Relaxed surfaces of TaPt3 (Pmmn)

Miller indices refer to the conventional cell with roughly a = 5.6 Å, b = 4.6 Å, c = 4.9 Å. A slab's termination, or an adsorbate's site, needn't be the most stable one. Unless it was free, the lattice is the bulk crystal's, which may come from another functional.

A (001) slab (12 Pt and 4 Ta atoms), relaxed in RPBE:
16
Lattice="4.6343 0 0 0 5.6302 0 0 0 23.167" pbc="T T F"
Pt 1.159 0.007 7.553
Pt 1.159 2.808 7.553
Pt 3.476 4.223 8.158
Ta 3.476 1.408 8.367
Ta 1.159 4.223 9.851
Pt 1.159 1.408 9.985
Pt 3.476 2.817 10.729
Pt 3.476 5.628 10.729
Pt 1.159 0.002 12.438
Pt 1.159 2.813 12.438
Pt 3.476 4.223 13.182
Ta 3.476 1.408 13.316
Ta 1.159 4.223 14.8
Pt 1.159 1.408 15.009
Pt 3.476 2.822 15.614
Pt 3.476 5.623 15.614

A (001) slab with C added as an adsorbate (1 C, 24 Pt and 8 Ta atoms), relaxed in RPBE with the first 16 atoms held:
33
Lattice="4.6343 5.6302 0 -4.6343 5.6302 0 0 0 23.167" pbc="T T F"
Pt 1.159 2.808 6.303
Pt -3.476 5.637 6.303
Pt 1.159 5.637 6.303
Pt 1.159 8.439 6.303
Pt -1.159 4.223 6.908
Pt 3.476 4.223 6.908
Ta -1.159 1.408 7.117
Ta -1.159 7.038 7.117
Ta -3.476 4.223 8.601
Ta 1.159 4.223 8.601
Pt 1.159 1.408 8.735
Pt 1.159 7.038 8.735
Pt -1.159 2.817 9.479
Pt -1.159 5.628 9.479
Pt 3.476 5.628 9.479
Pt -1.159 8.447 9.479
Pt 1.138 2.819 11.193
Pt -3.465 5.632 11.183
Pt 1.138 5.626 11.193
Pt 1.169 8.443 11.183
Pt -1.136 9.853 11.902
Pt -1.157 4.223 11.965
Ta -1.178 7.045 12.046
Ta 3.456 7.03 12.046
Ta 1.114 9.853 13.553
Ta 1.293 4.223 13.654
Pt 1.185 7.02 13.704
Pt -3.45 7.055 13.704
Pt 3.512 5.633 14.369
Pt -1.122 8.443 14.369
Pt -1.254 2.812 14.468
Pt -1.254 5.634 14.468
C -0.086 4.223 15.203

A (001) slab with C added as an adsorbate (1 C, 24 Pt and 8 Ta atoms), relaxed in RPBE with the first 16 atoms held:
33
Lattice="4.6343 5.6302 0 -4.6343 5.6302 0 0 0 23.167" pbc="T T F"
Pt 1.159 2.808 6.303
Pt -3.476 5.637 6.303
Pt 1.159 5.637 6.303
Pt 1.159 8.439 6.303
Pt -1.159 4.223 6.908
Pt 3.476 4.223 6.908
Ta -1.159 1.408 7.117
Ta -1.159 7.038 7.117
Ta -3.476 4.223 8.601
Ta 1.159 4.223 8.601
Pt 1.159 1.408 8.735
Pt 1.159 7.038 8.735
Pt -1.159 2.817 9.479
Pt -1.159 5.628 9.479
Pt 3.476 5.628 9.479
Pt -1.159 8.447 9.479
Pt 1.166 2.763 11.238
Pt -3.48 5.6 11.182
Pt 1.159 5.59 11.16
Pt 1.152 8.421 11.158
Pt -1.163 4.217 11.938
Pt 3.475 4.232 11.954
Ta 3.438 7.045 12.032
Ta -1.137 7.026 12.054
Ta 1.143 4.211 13.581
Ta 1.18 9.713 13.647
Pt 1.19 1.449 13.707
Pt 1.167 6.954 13.768
Pt -1.199 2.819 14.368
Pt -1.128 5.592 14.383
Pt 3.482 5.644 14.391
Pt -1.102 8.418 14.354
C -3.821 5.611 14.979

A (001) slab with O added as an adsorbate (1 O, 24 Pt and 8 Ta atoms), relaxed in RPBE with the first 16 atoms held:
33
Lattice="4.6343 5.6302 0 -4.6343 5.6302 0 0 0 23.167" pbc="T T F"
Pt 1.159 2.808 6.303
Pt -3.476 5.637 6.303
Pt 1.159 5.637 6.303
Pt 1.159 8.439 6.303
Pt -1.159 4.223 6.908
Pt 3.476 4.223 6.908
Ta -1.159 1.408 7.117
Ta -1.159 7.038 7.117
Ta -3.476 4.223 8.601
Ta 1.159 4.223 8.601
Pt 1.159 1.408 8.735
Pt 1.159 7.038 8.735
Pt -1.159 2.817 9.479
Pt -1.159 5.628 9.479
Pt 3.476 5.628 9.479
Pt -1.159 8.447 9.479
Pt 1.145 2.82 11.179
Pt -3.461 5.634 11.199
Pt 1.145 5.626 11.179
Pt 1.173 8.442 11.199
Pt 3.462 4.223 11.889
Ta -1.157 1.405 12.044
Pt -1.176 4.223 11.958
Ta -1.157 7.04 12.044
Ta 1.21 4.223 13.537
Pt 1.109 1.413 13.728
Pt 1.109 7.032 13.728
Ta 1.087 9.853 13.68
Pt -1.046 2.793 14.431
Pt 3.458 5.615 14.356
Pt -1.046 5.652 14.431
Pt -1.176 8.461 14.356
O -2.497 4.223 15.267

A (001) slab with O added as an adsorbate (1 O, 24 Pt and 8 Ta atoms), relaxed in RPBE with the first 16 atoms held:
33
Lattice="4.6343 5.6302 0 -4.6343 5.6302 0 0 0 23.167" pbc="T T F"
Pt 1.159 2.808 6.303
Pt -3.476 5.637 6.303
Pt 1.159 5.637 6.303
Pt 1.159 8.439 6.303
Pt -1.159 4.223 6.908
Pt 3.476 4.223 6.908
Ta -1.159 1.408 7.117
Ta -1.159 7.038 7.117
Ta -3.476 4.223 8.601
Ta 1.159 4.223 8.601
Pt 1.159 1.408 8.735
Pt 1.159 7.038 8.735
Pt -1.159 2.817 9.479
Pt -1.159 5.628 9.479
Pt 3.476 5.628 9.479
Pt -1.159 8.447 9.479
Pt 1.17 2.828 11.156
Pt -3.482 5.642 11.183
Pt 1.164 5.647 11.208
Pt 1.15 8.472 11.165
Pt -1.156 4.231 11.91
Pt 3.447 4.248 11.958
Ta -1.156 7.051 12.032
Ta -1.138 1.43 12.062
Ta -3.459 4.263 13.535
Pt 1.165 7.112 13.673
Pt 1.12 1.465 13.784
Ta 1.129 4.242 13.771
Pt -1.21 5.659 14.349
Pt -1.119 8.415 14.332
Pt -1.155 2.874 14.372
Pt 3.616 5.67 14.442
O 1.849 4.804 15.381

A (001) slab with O added as an adsorbate (1 O, 24 Pt and 8 Ta atoms), relaxed in RPBE with the first 16 atoms held:
33
Lattice="4.6343 5.6302 0 -4.6343 5.6302 0 0 0 23.167" pbc="T T F"
Pt 1.159 2.808 6.303
Pt -3.476 5.637 6.303
Pt 1.159 5.637 6.303
Pt 1.159 8.439 6.303
Pt -1.159 4.223 6.908
Pt 3.476 4.223 6.908
Ta -1.159 1.408 7.117
Ta -1.159 7.038 7.117
Ta -3.476 4.223 8.601
Ta 1.159 4.223 8.601
Pt 1.159 1.408 8.735
Pt 1.159 7.038 8.735
Pt -1.159 2.817 9.479
Pt -1.159 5.628 9.479
Pt 3.476 5.628 9.479
Pt -1.159 8.447 9.479
Pt 1.159 2.831 11.12
Pt 1.159 5.615 11.12
Pt -3.476 5.629 11.195
Pt 1.159 8.446 11.195
Ta -1.159 1.408 12.043
Pt -1.121 4.223 11.958
Pt 3.438 4.223 11.958
Ta -1.159 7.038 12.043
Ta -3.476 4.223 13.536
Pt 1.159 1.512 13.68
Pt 1.159 6.933 13.68
Pt -1.241 2.794 14.364
Pt -1.241 5.651 14.364
Pt 3.558 5.651 14.364
Pt -1.076 8.424 14.364
Ta 1.159 4.223 14.647
O 1.159 4.223 16.373
